Relaxed surfaces of Sr20Ag33 (C2/m)

Miller indices refer to the conventional cell with roughly a = 76.3 Å, b = 4.7 Å, c = 8.0 Å, beta = 93.0°. A slab's termination, or an adsorbate's site, needn't be the most stable one. Unless it was free, the lattice is the bulk crystal's, which may come from another functional.

A (71-2) slab (132 Ag and 80 Sr atoms), relaxed in r2SCAN+rVV10 with the first 81 atoms held:
212
Lattice="12.2123 0 0 -1.1996 40.052 0 0 0 28.038" pbc="T T F"
Ag 7.307 13.134 11.465
Ag 9.148 6.188 11.678
Ag 11.598 17.506 11.932
Sr 10.63 12.284 12.02
Ag 0.773 24.204 12.002
Ag 1.201 10.549 12.115
Ag 1.739 13.3 12.104
Sr 4.522 11.556 12.2
Ag 3.572 6.344 12.309
Ag 4.979 28.635 12.348
Sr 4.002 23.458 12.413
Sr 2.693 16.64 12.471
Ag 6.002 17.634 12.545
Ag 7.27 24.28 12.478
Ag 5.468 14.887 12.559
Sr 8.796 15.934 12.644
Sr 10.152 22.956 12.594
Ag 7.846 10.706 12.756
Ag 9.254 32.991 12.798
Sr 8.304 27.762 12.91
Sr 6.948 20.741 12.96
Ag 11.097 26.063 13.009
Ag -0.58 28.809 12.995
Ag 9.83 19.416 13.076
Sr 0.886 20.239 13.142
Sr 2.195 27.056 13.084
Ag -0.092 15.061 13.207
Ag 1.316 37.352 13.246
Sr 0.366 32.14 13.354
Ag 3.686 33.148 13.439
Ag 7.331 5.152 13.501
Ag 3.148 30.396 13.45
Sr 6.47 31.412 13.535
Ag 4.115 19.492 13.552
Ag 5.502 26.19 13.622
Sr 4.633 36.468 13.802
Ag 11.58 9.51 13.918
Ag 7.421 34.754 13.897
Ag 7.952 37.508 13.876
Sr 10.655 4.415 14.03
Sr 10.744 35.801 13.976
Sr 4.491 3.7 14.135
Ag 1.68 5.192 14.067
Ag 9.793 30.562 14.089
Ag 1.21 2.187 14.227
Sr 10.141 0.673 14.32
Ag 3.64 13.863 14.366
Ag -0.46 39.234 14.388
Sr 2.777 40.01 14.425
Sr 2.688 8.624 14.479
Ag 1.853 34.915 14.537
Ag 5.481 6.917 14.578
Ag 6.012 9.671 14.558
Sr 8.799 7.957 14.653
Ag 7.931 18.235 14.832
Sr 6.962 13.013 14.92
Ag 9.317 24.933 14.903
Ag 9.746 11.277 15.016
Ag 10.284 14.029 15.005
Ag 6.102 39.273 14.954
Sr 0.854 12.285 15.101
Ag -0.096 7.073 15.209
Ag 1.312 29.364 15.248
Sr 0.335 24.186 15.313
Sr 11.238 17.369 15.371
Ag 2.335 18.362 15.446
Ag 3.603 25.009 15.378
Ag 1.8 15.616 15.46
Sr 5.129 16.663 15.545
Sr 6.484 23.684 15.495
Ag 4.178 11.435 15.657
Ag 5.587 33.719 15.698
Sr 4.636 28.491 15.811
Sr 3.281 21.47 15.861
Ag 7.43 26.791 15.91
Ag 7.965 29.538 15.896
Sr 9.43 20.967 16.042
Sr 10.739 27.785 15.984
Ag 8.453 15.79 16.107
Ag 0.019 33.876 16.34
Ag 1.834 26.919 16.523
Sr 7.478 3.275 7.133
Sr 11.53 2.706 8.187
Ag 6.894 8.032 8.334
Sr 10.053 6.999 8.718
Sr 3.943 39.866 8.664
Ag 8.78 0.778 8.835
Sr 3.986 6.39 8.795
Ag 11.156 12.417 8.848
Ag 6.864 38.129 8.824
Sr 10.075 38.696 8.779
Ag 1.233 8.215 8.868
Ag 0.732 5.517 9.023
Sr 2.119 11.469 9.119
Ag 5.176 3.035 9.212
Ag 5.004 9.815 9.246
Ag 7.192 5.522 9.319
Sr 8.2 10.895 9.277
Ag 3.119 16.872 9.314
Ag 1.268 37.977 9.349
Ag 5.401 12.566 9.361
Sr 1.457 22.357 9.395
Ag 4.493 23.267 9.374
Sr 7.586 22.658 9.506
Sr 6.302 15.843 9.565
Ag 10.746 23.413 9.615
Ag 9.213 14.168 9.717
Sr 0.192 15.312 9.741
Ag 8.825 27.915 9.718
Ag 11.503 9.892 9.839
Ag 9.516 16.904 9.799
Sr 10.547 19.889 9.885
Sr -0.237 26.831 10.013
Ag 1.324 18.81 10.219
Sr 4.463 19.703 10.198
Ag 2.704 25.308 10.186
Sr 5.856 26.389 10.152
Ag 3.084 28.053 10.208
Ag 0.856 32.293 10.178
Ag 3.491 14.316 10.262
Ag 5.045 36.736 10.398
Sr 4.04 31.312 10.455
Ag 7.63 18.831 10.552
Ag 6.928 29.695 10.634
Sr 10.135 30.763 10.611
Ag 9.116 25.383 10.705
Ag 7.321 32.444 10.71
Ag 11.094 4.311 10.801
Sr 8.211 35.692 10.878
Ag 10.744 1.267 10.986
Ag 3.084 8.778 10.962
Sr 2.159 35.19 11
Ag -0.671 36.835 10.998
Sr 8.055 3.058 11.051
Ag 11.158 34.084 11.064
Sr 2.133 3.622 11.173
Ag 1.196 29.766 11.162
Ag 5.418 4.684 11.32
Ag 4.744 1.445 11.517
Ag 3.188 38.527 11.462
Sr 0.336 40.041 11.48
Sr 6.378 7.916 11.586
Ag 9.651 8.939 11.62
Ag 5.388 34.216 11.563
Sr 6.417 39.375 11.67
Sr 0.272 7.244 11.775
Ag 9.687 38.621 12.019
Ag 6.219 20.178 16.041
Sr 8.91 32.843 16.226
Ag 9.861 38.082 16.171
Ag -0.482 31.13 16.4
Sr 2.795 32.146 16.404
Ag 3.848 5.886 16.475
Ag 0.463 20.231 16.609
Sr 0.929 37.158 16.696
Sr 7.167 5.064 16.765
Ag 7.977 10.286 16.846
Ag 3.768 35.467 16.828
Sr 7.053 36.505 16.843
Ag 4.256 38.227 16.784
Ag 9.972 2.86 16.885
Ag 10.245 5.824 16.927
Ag 6.087 31.259 17.001
Sr 1.028 4.556 17.08
Sr 0.425 0.726 17.207
Ag 1.904 7.649 17.336
Ag 0.001 14.667 17.277
Sr 6.523 1.233 17.359
Sr 11.287 9.28 17.384
Ag 2.268 10.39 17.4
Ag 8.226 40.039 17.368
Ag 10.326 35.601 17.459
Sr 5.175 8.753 17.569
Ag 4.306 19.047 17.744
Ag 8.412 7.77 17.823
Ag 6.062 12.008 17.768
Sr 3.275 13.683 17.839
Ag 6.491 14.745 17.82
Ag 2.334 39.929 17.796
Ag 5.782 25.584 17.891
Sr 9.373 13.129 18.001
Ag -0.113 25.617 18.243
Ag 9.933 30.084 18.181
Ag 0.334 12.149 18.284
Ag 10.335 16.38 18.253
Sr 7.565 18.035 18.319
Ag 10.701 19.123 18.318
Sr 8.951 24.72 18.252
Sr 1.443 17.576 18.453
Sr 2.863 24.52 18.563
Ag 1.918 34.483 18.594
Ag 4.59 16.518 18.742
Ag 3.894 27.5 18.65
Sr 1.013 29.094 18.719
Ag 4.191 30.229 18.738
Ag 2.613 20.992 18.803
Sr 7.111 28.554 18.891
Ag 6.246 38.738 18.901
Sr 5.804 21.767 18.976
Ag 8.9 21.172 19.074
Sr -0.286 22.092 19.146
Ag 10.293 27.538 19.149
Ag 8.009 31.811 19.075
Sr 5.211 33.474 19.178
Ag 8.406 34.554 19.157
Sr -0.926 32.925 19.345
Ag 0.438 38.809 19.455
Ag 2.248 31.972 19.603
Ag -0.023 36.119 19.592
Sr 9.447 37.868 19.596
Sr 3.365 37.258 19.72
Ag 6.513 36.304 20.09

A (512) slab (132 Ag and 80 Sr atoms), relaxed in r2SCAN+rVV10 with the first 82 atoms held:
212
Lattice="12.2123 0 0 -3.6193 39.6968 0 0 0 28.2242" pbc="T T F"
Sr 9.399 6.227 11.77
Ag -0.028 7.968 11.801
Ag 10.358 1.016 11.874
Sr 3.295 6.961 11.927
Sr 5.867 29.706 12.289
Ag 8.651 31.42 12.313
Sr 1.464 1.918 12.396
Ag 4.245 3.636 12.417
Ag 6.617 7.837 12.448
Ag 6.816 24.462 12.374
Ag 9.188 28.663 12.405
Sr -0.244 30.382 12.425
Ag -1.2 35.998 12.411
Ag 4.782 0.879 12.509
Sr 7.565 2.594 12.533
Sr -2.075 25.339 12.895
Ag 0.709 27.08 12.925
Ag 3.074 31.284 12.948
Ag -1.115 20.144 13.004
Ag 1.248 24.331 13.021
Sr 2.081 37.399 12.991
Ag 10.889 3.5 13.063
Ag 6.162 13.524 13.077
Sr 4.033 26.072 13.052
Ag 4.921 38.982 13.058
Sr 8.246 38.088 13.21
Ag 0.448 13.384 13.538
Sr 9.43 14.235 13.496
Sr 2.195 21.005 13.506
Ag 4.979 22.747 13.537
Ag 10.345 9.064 13.553
Sr 3.281 14.766 13.553
Ag 5.502 19.99 13.611
Ag 7.354 26.94 13.57
Ag -0.729 38.769 13.584
Sr 8.304 21.715 13.66
Sr 1.461 9.968 14.088
Ag 4.263 11.693 14.137
Ag 2.411 4.743 14.178
Ag 4.785 8.936 14.211
Sr 7.57 10.678 14.242
Sr 6.484 16.917 14.195
Ag 9.317 18.299 14.21
Ag -0.58 22.619 14.195
Ag 6.875 32.61 14.164
Sr 0.335 17.448 14.252
Sr -2.1 33.292 14.538
Sr 5.732 5.611 14.696
Ag 8.517 7.352 14.728
Ag 10.88 11.539 14.745
Ag 3.603 18.159 14.671
Ag -1.124 28.183 14.685
Ag 1.224 32.398 14.69
Ag 6.69 0.399 14.8
Ag 9.056 4.603 14.824
Sr 4.065 33.981 14.757
Sr -0.373 6.344 14.853
Sr 2.2 29.089 15.216
Ag 4.983 30.804 15.239
Sr 10.009 1.301 15.323
Ag 0.577 3.02 15.343
Ag 3.148 23.846 15.3
Ag 5.52 28.047 15.331
Ag 7.345 35.382 15.337
Ag 1.114 0.263 15.436
Ag 2.949 7.221 15.375
Sr 8.301 29.766 15.352
Sr 3.898 1.977 15.459
Sr 6.47 24.722 15.821
Ag 7.43 19.528 15.93
Ag 9.793 23.715 15.947
Ag 9.254 26.464 15.851
Ag -0.593 30.667 15.874
Sr -1.586 36.782 15.918
Ag 7.222 2.884 15.989
Ag 2.495 12.908 16.003
Sr 0.366 25.456 15.978
Ag 1.254 38.366 15.984
Sr 4.579 37.471 16.136
Ag 8.992 12.768 16.464
Ag 1.834 19.374 16.537
Ag 3.686 26.324 16.496
Ag 5.688 10.284 7.958
Sr 8.833 11.285 8.314
Sr 2.736 11.889 8.417
Ag -0.026 10.176 8.483
Ag 9.942 5.981 8.605
Ag -0.482 12.887 8.586
Ag 2.121 33.981 8.702
Sr 5.251 34.367 8.669
Sr 0.902 6.955 8.823
Sr -0.926 35.055 8.79
Ag 3.788 8.584 8.949
Sr 6.985 7.497 8.979
Ag 8.559 33.538 8.993
Ag 4.192 5.847 9.113
Ag 5.951 12.749 9.064
Ag 6.392 29.41 9.085
Ag 1.922 1.613 9.213
Sr 5.106 2.603 9.44
Sr -2.643 30.423 9.359
Ag 8.012 4.237 9.534
Ag 10.278 8.529 9.539
Sr 3.387 30.915 9.475
Ag 0.246 32.028 9.464
Sr 11.191 3.129 9.603
Ag 0.641 29.282 9.596
Ag 8.324 1.5 9.739
Ag -1.555 25.069 9.709
Ag 2.279 36.594 9.784
Sr 1.622 26.04 9.967
Sr 5.609 38.156 10.043
Ag 2.295 4.163 10.126
Sr 7.713 26.615 10.112
Ag 4.512 27.661 10.069
Ag 6.694 31.91 10.106
Ag 9.899 14.212 10.216
Ag 4.928 24.931 10.242
Ag -3.579 39.554 10.216
Ag 2.59 20.706 10.332
Sr 6.894 15.42 10.369
Sr -0.44 38.584 10.386
Ag 2.743 39.369 10.547
Ag 1.85 9.667 10.607
Ag 4.034 14.112 10.591
Sr 0.843 15.04 10.597
Sr 5.805 21.689 10.563
Ag -1.223 27.603 10.648
Sr -0.315 22.24 10.733
Ag 8.711 23.371 10.658
Ag 9.006 20.642 10.845
Sr 10.049 17.679 11.053
Ag 6.104 5.338 11.226
Sr 5.145 10.592 11.208
Ag 7.957 12.383 11.192
Ag 3.005 23.258 11.232
Ag -1.696 33.209 11.19
Ag 8.421 9.586 11.262
Sr -0.953 11.298 11.347
Sr 3.895 17.962 11.317
Ag 0.796 18.805 11.324
Ag 7.1 18.743 11.644
Ag 2.571 28.778 11.728
Ag 4.773 33.056 11.702
Sr 1.465 33.921 11.73
Ag 2.319 12.196 11.773
Sr 7.666 34.616 11.83
Ag 0.466 5.227 11.851
Sr 5.819 13.678 16.39
Sr -1.474 20.358 16.435
Ag 6.784 8.469 16.524
Ag 1.342 22.118 16.498
Sr -0.38 14.134 16.56
Sr 4.619 21.043 16.568
Ag 7.798 38.189 16.563
Sr 2.851 16.277 17.038
Ag 11 4.095 17.109
Ag 1.035 8.367 17.062
Sr 10.05 9.535 17.129
Ag 0.688 11.116 17.145
Sr 8.906 16.708 17.149
Sr 3.952 9.997 17.2
Ag 5.738 17.597 17.212
Ag 7.937 22.004 17.167
Ag 3.405 32.009 17.206
Sr 6.587 32.793 17.364
Ag 4.868 6.76 17.491
Ag -2.49 31.824 17.531
Sr 2.063 5.098 17.638
Ag 7.068 11 17.608
Ag 7.47 27.507 17.634
Ag 5.28 4.026 17.661
Ag -0.033 17.498 17.747
Sr 0.534 33.214 17.705
Ag -0.576 39.496 17.672
Sr 8.16 5.657 17.777
Ag 11.329 6.644 18.028
Ag 1.448 30.168 18.011
Ag 3.86 34.788 18.004
Ag 9.124 2.411 18.147
Sr -1.422 28.54 18.136
Ag -0.501 23.132 18.241
Ag 1.767 27.424 18.2
Sr 6.364 0.783 18.281
Sr 4.664 29.07 18.304
Ag 5.884 39.362 18.324
Sr 0.185 1.274 18.39
Ag 7.847 30.062 18.535
Ag 5.567 25.82 18.639
Ag 3.378 2.304 18.657
Ag 5.968 23.082 18.804
Sr 2.778 24.147 18.764
Ag -2.43 37.851 18.768
Ag 3.782 18.742 18.868
Sr 8.872 24.705 18.912
Ag -0.953 12.419 19.024
Sr 7.072 36.321 18.965
Sr 0.899 37.012 19.028
Ag -0.166 25.692 19.147
Ag 5.264 12.526 19.207
Ag 4.029 37.406 19.162
Ag 9.841 21.433 19.277
Sr 2.163 13.085 19.415
Ag 10.176 18.674 19.387
Sr 7.05 19.773 19.395
Sr 0.928 20.251 19.531
Sr 8.299 13.253 19.633
Ag 4.074 21.317 19.749
Ag 2.029 16.804 19.885
Sr 5.212 15.972 20.094
Ag 8.331 16.674 20.216
Sr -0.85 15.769 20.38

A (31-2) slab (132 Ag and 80 Sr atoms), relaxed in r2SCAN+rVV10 with the first 90 atoms held:
212
Lattice="12.2123 0 0 -6.0769 39.0278 0 0 0 29.4934" pbc="T T F"
Ag -0.009 8.583 12.025
Sr 9.42 10.313 12.189
Ag 1.343 23.502 12.238
Sr 3.312 9.566 12.259
Sr -1.451 25.198 12.393
Sr 4.652 24.474 12.46
Ag 6.121 3.041 12.593
Ag 5.665 36.032 12.583
Ag 6.636 8.643 12.682
Sr -3.31 36.795 12.735
Sr 2.855 37.518 12.737
Ag 0 0 12.871
Ag -1.824 15.49 12.878
Ag 7.959 23.537 12.864
Sr 3.281 1.51 13.004
Sr 9.446 2.233 13.006
Ag 4.258 12.807 13.109
Ag -0.5 30.385 13.059
Ag 0.015 35.987 13.149
Ag 0.47 2.995 13.159
Sr 7.586 13.83 13.349
Sr 1.483 14.554 13.282
Ag 5.606 27.722 13.319
Ag 4.793 15.525 13.503
Sr 2.823 29.461 13.483
Sr -3.285 28.715 13.553
Ag 10.37 7.288 13.653
Ag 6.144 30.445 13.717
Ag -1.302 12.883 13.775
Ag 4.271 4.626 13.921
Ag -0.437 22.104 13.943
Ag 0.038 27.791 13.975
Sr 7.589 5.643 14.149
Sr 1.478 6.329 14.076
Sr 2.792 21.304 14.238
Ag 3.773 34.631 14.15
Ag 4.802 7.352 14.31
Ag 8.62 17.209 14.293
Sr 8.942 20.781 14.343
Sr 5.738 18.536 14.376
Ag 6.06 22.108 14.425
Ag -2.334 31.965 14.408
Sr -0.324 18.013 14.48
Ag 10.907 4.686 14.568
Sr 0.99 32.988 14.642
Sr -5.121 33.675 14.569
Ag 2.43 11.526 14.743
Ag 2.905 17.214 14.775
Ag -1.803 34.692 14.797
Ag 3.77 26.434 14.943
Ag 8.536 8.873 15.002
Ag 4.31 32.029 15.065
Sr -0.356 9.856 15.235
Sr 5.752 10.603 15.165
Ag -2.325 23.792 15.215
Ag 9.074 11.595 15.4
Sr 0.985 24.764 15.436
Sr 7.094 25.488 15.37
Ag 2.453 3.33 15.57
Ag -1.79 26.51 15.609
Ag 1.998 36.322 15.559
Ag 2.968 8.933 15.659
Sr 5.235 37.084 15.712
Sr -0.813 37.807 15.714
Ag 8.545 0.29 15.847
Ag 4.292 23.827 15.84
Ag 6.721 15.78 15.854
Sr 11.825 1.8 15.981
Sr 5.778 2.523 15.983
Ag -4.168 30.674 16.036
Ag 9.015 3.285 16.135
Ag 0.59 13.097 16.085
Ag -3.653 36.277 16.125
Sr 3.919 14.12 16.325
Sr -2.184 14.843 16.259
Ag 1.938 28.012 16.295
Ag 1.125 15.815 16.48
Sr 5.26 29.004 16.53
Sr -0.844 29.751 16.459
Ag 6.702 7.578 16.63
Ag 2.476 30.734 16.693
Ag 7.243 13.173 16.752
Ag 8.108 22.393 16.919
Ag -3.629 28.081 16.952
Sr 3.922 5.933 17.126
Sr 10.023 6.619 17.053
Sr -0.875 21.594 17.215
Ag 1.134 7.642 17.287
Sr 5.274 21.071 17.319
Ag 2.393 22.398 17.401
Ag 5.708 6.707 7.967
Ag -0.431 4.138 8.224
Sr 2.772 5.104 8.216
Sr 8.86 5.719 8.182
Ag 0.021 6.824 8.474
Ag 5.997 4.119 8.773
Ag 3.813 8.319 9.125
Ag 9.961 10.942 9.067
Sr 0.927 9.964 9.184
Sr 7.001 9.39 9.271
Ag 4.206 11.025 9.611
Ag 9.88 2.776 9.688
Ag 10.301 8.308 9.702
Sr 6.338 37.059 9.714
Ag -2.829 35.979 9.814
Sr 0.318 36.355 9.839
Sr 6.857 1.327 9.961
Sr 0.801 1.862 10.149
Ag 4.005 2.664 10.114
Ag 8.021 12.547 10.181
Ag 1.908 15.27 10.199
Ag -2.537 38.804 10.159
Sr 5.098 14.225 10.288
Ag 3.62 35.661 10.346
Sr -1.014 13.663 10.384
Ag 3.361 30.041 10.351
Sr 6.546 29.13 10.547
Ag -2.764 27.512 10.565
Sr 0.447 28.467 10.604
Ag 1.886 7.036 10.651
Ag 8.313 15.232 10.692
Ag 2.287 12.603 10.761
Ag 7.968 4.319 10.937
Ag -2.351 30.191 10.873
Sr 5.165 6.039 11.136
Sr 0.221 20.656 11.072
Ag 3.785 27.451 11.144
Sr 11.29 5.376 11.188
Sr 9.319 18.172 11.223
Sr 6.37 20.977 11.249
Ag 3.239 21.594 11.208
Ag -4.665 34.358 11.227
Ag 8.446 7.069 11.3
Ag 0.099 17.044 11.37
Sr 3.242 17.935 11.495
Ag -2.685 21.699 11.486
Ag 1.421 31.647 11.473
Ag 2.352 4.401 11.571
Sr 4.643 32.802 11.61
Sr -1.517 33.29 11.56
Ag 6.13 11.268 11.75
Ag 6.407 17.014 11.708
Ag 1.778 34.348 11.865
Ag 7.528 26.156 12.026
Ag -4.307 31.732 12.063
Ag 0.492 11.306 12.37
Ag 1.832 26.21 12.61
Ag 0.652 4.967 16.831
Ag 0.116 34.924 17.144
Ag 5.064 17.55 17.362
Sr 8.332 18.363 17.398
Sr 2.113 18.86 17.361
Ag 6.243 32.25 17.421
Ag 7.122 4.969 17.492
Sr 3.407 33.941 17.521
Sr -2.689 33.265 17.584
Ag -1.205 11.889 17.744
Ag 4.841 9.179 17.836
Ag 6.722 34.993 17.784
Ag -0.701 17.504 17.927
Ag 0.141 26.694 17.951
Ag 0.6 32.299 18.061
Sr 8.16 10.253 18.223
Sr 2.076 10.849 18.152
Ag 10.988 3.712 18.337
Ag 5.29 11.881 18.294
Ag 6.222 24.034 18.252
Sr 3.408 25.761 18.306
Ag -0.839 9.26 18.374
Sr -2.694 25.028 18.381
Ag 5.028 0.511 18.56
Ag 6.723 26.789 18.595
Ag -1.519 36.656 18.618
Sr 1.69 37.463 18.568
Sr -4.379 37.99 18.75
Ag 3.108 16.165 18.828
Sr 2.076 2.974 18.905
Ag 5.253 3.336 18.894
Ag 0.583 24.046 18.864
Sr 8.309 2.274 19.011
Ag 9.132 13.438 18.963
Ag 4.44 30.956 19.032
Ag 4.818 36.546 19.029
Sr 6.376 15.087 19.244
Sr 0.242 14.582 19.34
Ag -1.672 28.264 19.28
Ag 9.503 16.15 19.402
Ag 3.402 13.521 19.461
Sr 1.59 29.383 19.533
Sr -4.505 29.899 19.495
Ag -1.321 30.997 19.579
Ag 4.781 28.333 19.833
Ag -3.517 35.196 19.938
Ag 4.52 22.556 19.973
Ag 1.386 17.902 20.175
Sr 7.716 21.654 20.217
Ag 2.507 32.504 20.214
Ag -1.36 22.558 20.349
Ag 7.678 18.079 20.406
Sr 4.581 18.654 20.49
Sr 1.613 21.398 20.502
Sr 5.837 33.595 20.539
Sr -0.272 34.214 20.502
Ag 2.915 35.194 20.496
Sr -1.514 18.934 20.719
Ag -3.579 26.941 20.757
Ag -3.2 32.616 20.756
Ag 2.602 24.321 20.994
Sr 5.845 25.333 21.348
Sr -0.274 25.956 21.281
Ag 2.903 26.998 21.316
Ag -3.18 24.321 21.494

A (312) slab (132 Ag and 80 Sr atoms), relaxed in r2SCAN+rVV10 with the first 94 atoms held:
212
Lattice="12.2123 0 0 4.9255 39.1898 0 0 0 29.8499" pbc="T T F"
Ag 14.765 21.84 12.254
Ag 10.543 34.358 12.48
Ag 1.813 2.68 12.555
Ag 8.647 24.474 12.591
Sr 5.862 22.735 12.69
Ag 9.83 15.244 12.821
Sr 11.971 23.455 12.791
Sr 13.779 35.065 12.802
Ag 7.912 5.334 12.901
Ag 9.169 21.731 12.871
Sr 5.132 3.618 13.009
Ag 4.892 34.185 13.02
Sr 7.732 35.769 12.969
Sr 11.233 4.303 13.094
Ag 8.449 2.591 13.199
Sr 13.098 15.984 13.186
Sr 6.948 16.517 13.203
Ag 4.115 15.138 13.291
Ag 3.088 24.397 13.257
Ag 14.756 29.982 13.33
Ag 11.013 37.209 13.443
Ag 2.344 5.246 13.555
Ag 1.8 10.831 13.628
Ag 12.985 20.089 13.595
Sr 10.152 18.71 13.683
Sr 4.002 19.244 13.7
Ag 8.651 32.636 13.687
Sr 5.867 30.925 13.791
Ag 12.208 1.043 13.865
Sr 11.968 31.609 13.877
Sr 14.293 38.649 13.917
Ag 7.931 13.497 14.015
Ag 9.188 29.894 13.985
Sr 3.32 0.162 14.084
Sr 5.129 11.772 14.095
Ag 7.27 19.984 14.065
Sr 11.238 12.492 14.195
Ag 8.453 10.753 14.295
Ag 6.816 25.702 14.267
Ag 15.287 32.548 14.33
Ag 6.557 0.87 14.406
Ag 6.079 6.569 14.575
Ag 2.335 13.388 14.632
Ag 12.922 28.354 14.621
Sr 10.138 26.615 14.721
Sr 4.033 27.358 14.823
Ag 12.185 9.211 14.928
Ag 13.46 25.62 14.922
Sr 9.399 7.473 15.027
Sr 3.295 8.216 15.128
Ag 12.723 6.478 15.229
Ag 11.097 21.443 15.218
Ag 7.354 28.262 15.275
Ag 6.875 33.961 15.444
Ag 10.358 2.284 15.519
Ag 6.617 9.129 15.583
Ag 4.979 24.078 15.555
Sr 14.407 22.339 15.655
Ag 6.162 14.847 15.785
Ag 5.502 21.335 15.835
Sr 8.304 23.059 15.755
Sr 10.112 34.669 15.766
Ag 4.245 4.937 15.865
Sr 16.277 35.372 15.933
Sr 1.464 3.222 15.973
Ag 13.437 33.789 15.985
Sr 7.565 3.907 16.059
Sr 9.43 15.588 16.15
Ag 4.782 2.195 16.163
Sr 3.281 16.121 16.167
Ag 11.632 24 16.221
Ag 12.66 14.742 16.255
Ag 11.088 29.585 16.295
Ag 7.345 36.813 16.407
Ag 10.889 4.85 16.52
Ag 10.345 10.435 16.593
Sr 6.484 18.314 16.647
Ag 9.317 19.693 16.559
Sr 12.547 18.848 16.664
Ag 4.983 32.24 16.651
Ag 8.541 0.647 16.83
Sr 14.412 30.529 16.756
Sr 8.301 31.213 16.841
Ag 5.52 29.498 16.949
Sr 10.626 38.253 16.881
Ag 4.263 13.1 16.979
Ag 3.603 19.588 17.029
Sr 16.791 38.956 17.048
Sr 1.461 11.376 17.059
Sr 7.57 12.096 17.159
Ag 4.785 10.357 17.259
Ag 11.619 32.152 17.295
Ag 2.89 0.474 17.37
Ag 10.88 12.992 17.596
Ag 9.366 11.648 7.964
Sr 12.51 12.668 8.244
Sr 6.407 13.29 8.3
Ag 3.188 14.294 8.405
Ag 3.653 11.583 8.494
Ag 9.615 14.191 8.889
Ag 1.41 7.407 8.953
Sr 4.586 8.398 9.076
Ag 7.474 10.02 9.085
Sr 10.669 8.936 9.195
Ag 7.862 7.307 9.451
Ag 1.75 10.019 9.681
Ag 14.315 34.909 9.777
Ag 5.597 3.089 9.856
Ag 13.569 15.764 9.914
Sr 5.24 35.305 9.884
Sr 11.269 36.01 9.918
Sr 8.781 4.089 10.009
Ag 11.7 5.729 9.999
Sr 10.57 16.935 10.025
Sr 2.651 4.628 10.14
Sr 4.495 16.62 10.244
Ag 8.566 34.496 10.202
Ag 7.681 15.69 10.271
Ag 11.997 3.008 10.385
Sr 13.673 19.338 10.47
Ag 5.964 5.7 10.581
Ag 5.543 11.236 10.647
Ag 6.381 30.373 10.616
Sr 7.603 19.62 10.716
Ag 14.496 37.604 10.743
Ag 4.468 20.222 10.815
Sr 9.582 31.423 10.818
Ag 12.454 33.033 10.78
Sr 0.692 -0.003 10.922
Sr 15.607 31.913 10.893
Ag 3.714 1.41 10.987
Ag 11.634 13.98 11.024
Ag 10.774 20.282 11.125
Ag 12.856 30.305 11.136
Sr 6.855 0.457 11.227
Sr 8.82 12.189 11.177
Ag 10.036 1.246 11.332
Ag 12.091 11.196 11.304
Sr 2.722 12.912 11.262
Ag 6.723 32.936 11.427
Ag 9.777 6.941 11.589
Ag 5.994 13.846 11.613
Ag 10.624 26.117 11.555
Sr 13.839 27.1 11.751
Ag 4.491 28.724 11.75
Sr 7.709 27.688 11.856
Ag 3.673 9.642 11.96
Sr 13.083 7.906 12.098
Ag 4.95 26.01 12.095
Ag 4.13 6.896 12.217
Sr 6.969 8.612 12.19
Ag 10.993 28.707 12.312
Ag 10.292 9.52 12.6
Ag 15.353 25.311 17.25
Ag 2.44 6.125 17.538
Ag 9.302 27.935 17.633
Sr 6.463 26.22 17.66
Ag 8.482 8.822 17.755
Sr 12.562 26.926 17.752
Ag 9.759 25.19 17.889
Sr 5.724 7.144 17.994
Ag 8.941 6.108 18.099
Sr 11.806 7.732 18.099
Ag 7.438 20.985 18.237
Ag 2.808 8.714 18.295
Ag 3.655 27.89 18.261
Ag 6.709 1.896 18.423
Ag 13.554 23.635 18.546
Ag 15.609 33.586 18.518
Sr 10.711 21.919 18.588
Sr 6.578 34.374 18.623
Ag 0.576 4.526 18.714
Ag 2.659 14.549 18.725
Sr 4.612 22.642 18.673
Ag 14.01 20.851 18.826
Ag 9.719 33.421 18.863
Sr 12.741 34.834 18.928
Sr 10.038 2.919 18.957
Sr 3.851 3.409 19.032
Ag 8.965 14.61 19.035
Ag 0.978 1.798 19.07
Sr 5.83 15.211 19.134
Ag 16.075 36.417 19.107
Ag 7.051 4.458 19.234
Ag 7.889 23.596 19.203
Ag 7.469 29.132 19.269
Sr 11.972 15.494 19.38
Ag 13.648 31.823 19.465
Ag 4.866 0.335 19.648
Sr 8.937 18.212 19.606
Ag 5.751 19.141 19.579
Sr 10.781 30.204 19.71
Sr 2.862 17.897 19.825
Sr 4.652 30.743 19.841
Ag 12.076 19.068 19.936
Ag 13.945 29.103 19.851
Sr 7.089 38.011 19.932
Ag 7.835 31.743 19.994
Sr 13.118 38.717 19.966
Ag 16.256 39.113 20.073
Ag 11.682 24.813 20.168
Ag 5.57 27.525 20.399
Sr 14.976 25.896 20.655
Ag 5.958 24.812 20.765
Sr 8.847 26.433 20.774
Ag 12.022 27.424 20.897
Ag 3.817 20.64 20.961
Ag 10.245 20.537 21.445
Ag 9.78 23.249 21.356
Sr 7.025 21.542 21.55
Sr 13.135 22.163 21.606
Ag 4.066 23.183 21.886
